Relaxed surfaces of CsLa4Ni9ZnGe10 (Cc)

Miller indices refer to the conventional cell with roughly a = 54.0 Å, b = 4.2 Å, c = 8.3 Å, beta = 94.4°. A slab's termination, or an adsorbate's site, needn't be the most stable one. Unless it was free, the lattice is the bulk crystal's, which may come from another functional.

A (110) slab (6 Cs, 60 Ge, 24 La, 54 Ni and 6 Zn atoms), relaxed in r2SCAN with the first 56 atoms held:
150
Lattice="8.3466 0 0 -2.0672 26.9916 0 0 0 29.2547" pbc="T T F"
Ni 6.624 2.818 12.385
Ge 2.496 21.902 12.487
Cs 2.107 26.337 12.521
Cs 6.28 26.335 12.538
Ge 0.395 3.777 12.569
Ni 0.38 22.861 12.674
Ge 0.312 6.612 13.035
Ni 2.391 7.714 13.146
Ni 2.451 2.754 13.212
Ge 4.568 3.729 13.179
Ge 4.485 6.602 13.16
Ni 6.564 7.708 13.221
La 0.361 10.188 13.372
La 4.534 10.187 13.382
Zn 2.457 12.753 13.582
Zn 6.63 12.753 13.574
Ge 0.37 14.057 13.681
Ge 4.544 14.057 13.679
Ge 0.379 16.671 13.868
Ge 4.552 16.668 13.901
Ni 6.645 17.815 13.905
Ni 2.472 17.804 14.042
Ni 6.286 22.754 13.994
Ge 4.133 23.651 14.031
La 0.332 20.204 14.142
La 4.506 20.201 14.178
Ge 6.203 1.763 14.43
Ni 0.008 2.655 14.53
Ni 2.112 22.697 14.721
Ge -0.04 23.589 14.824
La 2.403 5.148 15.075
La 6.576 5.145 15.112
Ge 2.029 1.701 15.223
Ni 0.385 7.56 15.202
Ni 4.182 2.598 15.263
Ge 2.463 8.682 15.343
Ni 4.558 7.548 15.361
Ge 6.636 8.678 15.397
Ge 2.446 11.296 15.577
Ge 6.619 11.296 15.572
Ni 0.356 12.596 15.677
Ni 4.529 12.596 15.675
La 2.455 15.158 15.882
La 6.629 15.159 15.871
Ni 0.327 17.625 16.047
Ni 4.553 22.597 16.042
Ni 4.5 17.622 16.091
Ge 6.594 18.747 16.102
Ge 6.669 21.621 16.078
Ge 2.42 18.739 16.212
Ni 6.624 2.49 16.581
Ge 2.496 21.573 16.682
Cs 2.107 26.009 16.717
Cs 6.28 26.007 16.733
Ge 0.395 3.449 16.765
Ni 0.38 22.533 16.869
Cs -1.79 26.757 8.268
Ge 0.496 4.487 8.415
Ni 6.714 3.636 8.462
Ge 4.49 3.991 8.768
Ge 0.398 7.104 8.794
Ge 4.545 7.102 8.87
Zn 2.457 13.075 9
Zn 6.624 13.083 9.023
Ni 2.349 3.397 9.189
La 0.367 10.512 9.196
La 4.539 10.507 9.202
Ni 2.474 8.026 9.286
Ni 6.646 7.972 9.33
Ge 0.374 14.206 9.56
Ge 4.534 14.215 9.563
Ge 0.382 16.956 9.587
Ge 4.537 16.952 9.597
Ge 4.069 23.465 9.624
La 0.415 20.325 9.912
La 4.56 20.27 9.866
Ni 6.198 22.725 9.897
Ni 2.459 17.948 10.103
Ni 6.635 17.919 10.059
Ge 6.207 2.206 10.156
Ni 0.033 3.106 10.302
Ge -0.044 23.496 10.328
Ni 2.115 22.851 10.521
La 6.589 5.524 10.777
La 2.471 5.551 10.827
Ge 2.012 2.094 11.027
Ni 4.188 2.963 11.037
Ni 0.383 7.989 11.031
Ni 4.545 7.975 11.112
Ge 6.622 11.734 11.242
Ge 2.455 11.752 11.238
Ge 2.461 9.138 11.275
Ge 6.633 9.114 11.309
Ni 0.365 12.86 11.618
Ni 4.54 12.869 11.617
La 2.456 15.433 11.637
La 6.629 15.436 11.621
Ni 0.354 17.924 11.794
Ni 4.541 17.931 11.819
Ni 4.539 22.785 11.831
Ge -1.658 21.811 11.943
Ge 6.63 19.138 12
Ge 2.445 19.098 12.087
Ge 0.339 6.245 17.153
Ge 4.585 3.535 17.315
Ge 4.525 6.197 17.255
Ni 2.435 2.559 17.422
Ni 2.435 7.385 17.439
Ni 6.594 7.395 17.475
La 0.367 9.873 17.629
La 4.531 9.863 17.651
Zn 2.456 12.369 17.817
Zn 6.629 12.354 17.815
Ge 0.366 13.723 17.818
Ge 4.547 13.72 17.819
Ge 0.383 16.269 17.971
Ge 4.557 16.257 17.991
Ni 6.646 17.406 18.129
Ni 2.476 17.394 18.226
Ni 6.281 22.388 18.216
Ge 4.105 23.248 18.227
La 0.342 19.8 18.506
La 4.575 19.774 18.454
Ni 0.011 2.503 18.734
Ge 6.2 1.848 18.927
Ni 2.132 22.227 18.952
Ge -0.04 23.131 19.096
Ni 0.364 7.388 19.153
Ni 4.541 7.417 19.207
La 6.659 5.013 19.35
Ni 4.093 2.615 19.358
La 2.454 5.06 19.393
Ge 1.964 1.864 19.621
Ni 0.364 12.217 19.581
Ni 4.54 12.206 19.579
Ge 2.441 8.374 19.655
Ge 6.637 8.377 19.671
Ge 2.447 11.163 20.038
Ge 6.63 11.155 20.042
La 2.461 14.809 20.039
La 6.633 14.782 20.033
Ni 4.569 17.235 20.028
Ni 0.408 17.283 19.994
Ni 4.443 21.944 20.066
Ge 6.649 18.157 20.411
Ge 2.5 18.212 20.484
Ge 6.591 21.393 20.487
Ge 2.596 20.844 20.843
Ni 0.47 21.699 20.793
Cs 2.382 25.559 20.989

A (001) slab (4 Cs, 40 Ge, 16 La, 36 Ni and 4 Zn atoms), relaxed in r2SCAN with the first 48 atoms held:
100
Lattice="4.2081 0 0 2.1041 26.9887 0 0 0 32.9802" pbc="T T F"
Ni 2.519 24.373 12.84
La 4.189 21.845 12.986
Ni 2.066 19.443 13.158
Ge 4.181 18.315 13.317
Ge 4.21 15.698 13.501
Zn 2.108 14.406 13.611
La 4.214 11.836 13.807
Ni 2.469 4.406 14.034
Ge 4.263 8.248 14.048
Ni 2.173 9.35 14.015
Cs 4.2 0.959 14.293
Ge 4.511 5.4 14.342
Ni 4.576 24.501 14.566
Ge 2.41 23.568 15.025
Ge 2.167 20.708 15.162
Ni 4.288 19.602 15.319
La 2.109 17.131 15.485
Ni 4.207 14.558 15.678
Ge 2.103 13.261 15.792
Ni 4.23 9.527 16.036
Ge 2.121 10.649 16.002
Ge 1.706 3.666 16.118
La 2.122 7.113 16.226
Ni 3.793 4.589 16.468
Ge 3.811 25.551 16.512
Ni 5.898 24.693 17.001
La 4.227 22.164 17.147
Ni 2.142 19.763 17.319
Ge 4.235 18.635 17.478
Ge 4.206 16.018 17.662
Zn 2.101 14.725 17.772
La 4.202 12.155 17.968
Ni 1.739 4.725 18.195
Ge 4.153 8.568 18.209
Ni 2.035 9.669 18.176
Cs 4.217 1.278 18.454
Ge 3.905 5.719 18.504
Ni 3.841 24.821 18.727
Ge 6.006 23.888 19.186
Ge 2.041 21.027 19.323
Ni 4.128 19.922 19.48
La 2.099 17.45 19.646
Ni 4.209 14.877 19.839
Ge 2.105 13.581 19.953
Ni 4.186 9.847 20.197
Ge 2.087 10.969 20.163
Ge 2.502 3.986 20.279
La 2.086 7.432 20.388
Ge 3.906 24.307 8.054
Ni 6.02 23.767 8.714
La 4.236 21.221 8.781
Zn 2.11 14.009 9.037
Ge 4.211 17.899 9.036
Ni 2.106 18.933 9.346
Ge 4.213 15.195 9.416
La 4.216 11.524 9.639
Ge 4.23 8.111 9.784
Cs 0.114 0.487 9.862
Ge 4.227 5.383 9.923
Ni 2.123 9.048 10.125
Ni 2.123 4.579 10.354
Ni 3.916 23.982 10.359
Ge 1.862 23.127 10.893
Ni 4.2 19.216 11.063
Ge 2.09 20.434 11.076
La 2.1 16.73 11.265
Ge 2.11 13.039 11.46
Ni 4.214 14.194 11.651
Ni 4.206 9.312 11.849
Ge 2.104 10.454 11.92
La 2.143 6.847 11.974
Ge 2.198 3.206 12.127
Ni 4.301 4.324 12.106
Ge 4.614 25.171 12.293
Ni 0.403 4.9 20.609
Ge 4.548 25.84 20.709
Ni 2.452 24.992 21.194
La 4.278 22.429 21.448
Ni 2.155 20.03 21.541
Ge 4.247 18.881 21.566
Ge 4.225 16.325 21.789
Zn 2.123 14.994 21.987
La 4.23 12.507 22.22
Ge 4.27 8.829 22.304
Ni 2.327 5.127 22.357
Ni 2.172 10.008 22.399
Ge 4.419 6.169 22.549
Ni 4.488 24.827 22.765
Cs 4.123 1.652 23.029
Ni 4.345 20.231 23.383
Ge 2.361 24.113 23.382
Ge 2.238 21.207 23.638
Ni 4.242 15.113 23.768
La 2.136 17.769 23.775
Ni 4.282 10.299 24.077
Ge 2.169 11.294 24.418
Ge 2.138 14.183 24.374
Ge 1.418 4.821 24.647
Ni 3.519 5.591 24.553
La 2.192 7.94 24.633

A (310) slab (6 Cs, 60 Ge, 24 La, 54 Ni and 6 Zn atoms), relaxed in r2SCAN with the first 53 atoms held:
150
Lattice="8.3466 0 0 -2.0672 27.6399 0 0 0 28.4695" pbc="T T F"
Ni 6.564 6.24 12.086
Ni 0.327 16.575 12.287
Ni 4.5 16.565 12.33
Ge 6.203 0.18 12.378
Ge 6.594 17.675 12.511
Ni 0.008 1.047 12.612
La 0.361 8.668 12.611
La 4.534 8.666 12.621
Ge 2.42 17.65 12.618
Ge 6.669 20.519 12.924
Ni 4.553 21.49 13.037
Ge 2.029 -0.001 13.152
Zn 2.457 11.172 13.207
Zn 6.63 11.173 13.2
Ni 4.182 0.879 13.328
La 2.403 3.429 13.529
Ge 0.37 12.446 13.503
Ge 4.544 12.446 13.502
Ge 2.496 20.381 13.514
La 6.576 3.42 13.566
Ni 0.38 21.3 13.844
Ni 0.385 5.793 14.021
Ge 0.379 15.001 14.085
Ge 4.552 14.994 14.117
Ni 4.558 5.757 14.177
Cs 2.107 24.759 14.221
Cs 6.28 24.755 14.237
Ge 2.463 6.881 14.331
Ni 6.645 16.126 14.295
Ge 6.636 6.869 14.383
Ni 2.472 16.095 14.429
Ni 6.624 0.573 14.614
Ge 0.395 1.493 14.941
La 4.506 18.443 14.928
La 0.332 18.451 14.893
Ge 2.446 9.429 14.958
Ge 6.619 9.43 14.954
Ni 6.286 20.994 15.133
Ni 0.356 10.698 15.255
Ni 4.529 10.699 15.253
Ge 4.133 21.875 15.306
Ni 2.451 0.383 15.421
Ge 4.568 1.353 15.537
Ge 0.312 4.224 15.832
La 2.455 13.2 15.847
La 6.629 13.203 15.835
Ni 2.112 20.828 15.843
Ge 4.485 4.195 15.954
Ni 2.391 5.296 16.109
Ge -0.04 21.694 16.08
Ni 6.564 5.279 16.183
Ni 0.327 15.614 16.384
Ge 4.136 26.859 16.475
Ge 6.068 1.697 8.273
Ge 2.452 18.63 8.533
Ge 6.652 18.602 8.486
Ni -0.139 2.321 8.731
La 0.362 9.804 8.687
La 4.532 9.8 8.675
Zn 2.455 12.21 8.733
Ni 0.394 17.625 8.681
Ni 4.541 17.67 8.732
Zn 6.618 12.214 8.762
Ge 1.986 1.499 8.866
Ge 6.757 21.194 8.873
Ni 4.625 22.009 9.128
Ni 4.133 2.043 9.325
Ge 2.412 21.478 9.302
La 2.444 4.586 9.465
La 6.59 4.638 9.46
Ge 0.371 13.179 9.483
Ge 4.529 13.189 9.495
Cs 2.034 25.842 9.822
Cs 6.254 25.916 9.761
Ni 0.286 22.03 9.867
Ge 2.454 7.86 10.002
Ge 0.375 15.789 10.035
Ge 6.602 7.847 10.071
Ge 4.54 15.81 10.069
Ni 6.638 16.963 10.238
Ni 4.523 6.816 10.348
Ni 0.355 6.877 10.299
Ni 2.454 16.974 10.305
Ni 6.558 1.692 10.567
La 4.507 19.484 10.747
Ge 2.452 10.496 10.781
Ge 6.615 10.479 10.783
La 0.391 19.437 10.777
Ge 0.354 2.601 10.958
Ni 6.315 21.966 11.053
Ge 4.15 22.872 11.176
Ni 2.381 1.413 11.272
Ni 0.358 11.537 11.283
Ni 4.535 11.543 11.288
Ge 4.52 2.345 11.498
La 2.454 14.086 11.725
La 6.628 14.091 11.71
Ge 0.327 5.115 11.791
Ni 2.133 21.853 11.763
Ge 4.478 5.121 11.918
Ni 2.396 6.316 11.931
Ge -0.038 22.688 12.013
Ni 4.499 15.532 16.538
Ge 6.582 16.74 16.556
Ni 0.032 0.035 16.707
La 0.36 7.747 16.715
La 4.53 7.749 16.738
Ge 2.434 16.744 16.666
Ge 6.621 19.521 16.964
Ni 4.485 20.462 17.185
Zn 2.448 10.166 17.283
Zn 6.629 10.161 17.28
Ge -0.021 26.649 17.289
Ni 2.139 27.567 17.422
Ge 4.544 11.546 17.511
Ge 0.362 11.554 17.515
Ge 2.457 19.271 17.498
La 2.398 2.398 17.71
La 6.634 2.448 17.684
Ni 0.314 20.181 17.889
Ni 0.347 4.913 18.15
Ni 6.615 15.062 18.144
Ni 4.539 4.928 18.226
Ni 2.444 15.004 18.181
Ge 2.437 6.08 18.389
Ge 6.623 6.112 18.439
Ge 0.346 14.026 18.491
Ge 4.544 14.011 18.535
Cs 6.207 23.685 18.636
Ni 4.459 27.502 18.621
Cs 2.078 23.595 18.697
Ni 0.356 9.78 19.025
Ni 4.526 9.77 19.017
La 0.346 17.242 18.987
La 4.549 17.285 18.98
Ni 6.242 19.866 19.133
Ge 0.307 0.419 19.172
Ge 2.439 8.64 19.316
Ge 6.617 8.646 19.328
Ni 0.45 27.515 19.338
Ge 4.645 0.701 19.602
Ge 4.095 20.381 19.596
Ni 2.435 4.216 19.717
Ni 1.969 19.579 19.723
Ni 6.635 4.261 19.772
La 2.45 11.946 19.779
La 6.622 11.93 19.783
Ge 0.347 3.257 19.927
Ge 4.545 3.292 19.975
Ge -0.171 20.185 20.188
